Relaxed structures from a DFT study of the etch step (*O)2SiF2 + COF2(g) → (*O)SiF3 + *OCOF (COF2 breaking the Si-O back bond; once the site has reacted with 1 HF) on amorphous SiO2 with 4.1 OH per nm²

They can include metastable forms, forms that only their symmetry keeps from distorting, and reference structures, such as a clean host or a free molecule. Many lattices were held, and may come from another functional. Learned potentials proposed many of the starting structures, and made any amorphous part.

A slab (1 C, 4 F, 12 H, 60 O and 29 Si atoms), relaxed in r2SCAN+rVV10 with the first 34 atoms held:
106
Lattice="12.0481 0 0 -0.1842 12.0409 0 0 0 27.5" pbc="T T F"
H 6.495 8.504 6
H 1.397 2.37 6.221
H 5.891 4.253 6.189
H 11.44 11.547 6.236
O 0.269 11.59 6.618
O 0.771 2.226 6.933
O 8.161 3.645 7.092
H 10.634 4.226 7.212
Si 6.606 3.958 7.436
Si 6.571 8.685 7.449
Si 0.771 0.764 7.654
O 7.192 10.182 7.744
H 2.94 4.14 7.884
Si 9.444 3.98 8.027
O 5.941 2.668 8.148
O 7.549 7.546 8.092
O 5.076 8.57 8.086
O 2.237 0.405 8.21
O 6.488 5.182 8.481
O 9.145 0.083 8.704
O 11.695 0.874 8.784
O 9.067 5.368 8.81
O 3.884 10.753 8.875
O 9.703 2.679 8.951
Si 7.654 6.183 8.968
Si 7.948 10.878 9
Si 3.326 0.06 9.346
Si 10.2 1.178 9.301
Si 4.285 9.267 9.312
O 8.806 9.659 9.647
O 2.968 8.441 9.835
O 6.863 11.426 10.101
O 5.329 9.28 10.562
O 2.308 11.819 10.685
Si 2.945 4.264 9.348
O 2.953 5.863 9.483
Si 5.344 2.52 9.646
O 4.477 1.151 9.659
O 4.316 3.709 9.999
O 1.717 3.56 10.178
O 7.355 6.484 10.526
Si 2.87 7.016 10.582
O 6.586 2.653 10.664
O 10.264 1.038 10.906
Si 9.278 9.541 11.196
O 1.461 6.79 11.353
O 10.831 9.904 11.394
O 4.183 7.018 11.549
Si 1.29 3.237 11.722
Si 7.16 11.55 11.71
O 11.725 3.058 11.796
O 9.01 8.066 11.765
O 9.036 3.148 11.887
Si 4.992 8.394 11.909
Si 10.362 2.212 12.024
Si 7.501 2.57 12
Si 7.698 7.138 11.956
O 8.416 10.601 12.054
Si 2.071 0.265 12.158
O 7.733 0.982 12.191
O 2.038 1.888 12.256
O 0.379 11.772 12.347
O 6.435 8.01 12.515
O 1.707 4.512 12.658
Si 11.654 10.399 12.684
Si 1.233 6.062 12.787
O 5.985 11.128 12.754
O 3.991 9.213 12.873
O 8.047 6.047 13.072
O 0.59 9.191 13.086
O 6.724 3.241 13.231
O 11.748 6.115 13.337
O 2.817 11.59 13.277
O 10.393 1.498 13.48
O 2.047 7.03 13.829
H 7.27 3.688 13.911
O 10.686 10.869 13.919
Si 3.43 10.254 13.974
Si 1.293 8.398 14.326
Si 6.09 11.172 14.389
Si 10.794 0.335 14.504
F 4.317 2.128 14.715
Si 8.324 6.129 14.67
O 6.496 0.657 14.918
Si 11.336 6.52 14.871
O 9.764 6.83 14.945
O 2.36 9.459 14.913
O 4.649 10.689 14.933
O 7.231 10.183 14.97
O 8.305 4.555 15.053
H 8.089 10.572 15.185
O 0.09 0.665 15.329
O 0.107 7.879 15.31
H 7.159 7.915 15.367
O 7.196 6.955 15.473
O 9.505 0.153 15.59
H 0.271 1.583 15.554
Si 5.503 1.69 15.641
O 11.758 5.265 15.813
H 8.594 4.161 15.882
F 6.311 2.943 16.122
C 9.141 1.139 16.383
O 9.544 2.262 16.401
H 11.924 5.432 16.743
F 4.872 1.045 16.927
F 8.216 0.701 17.234
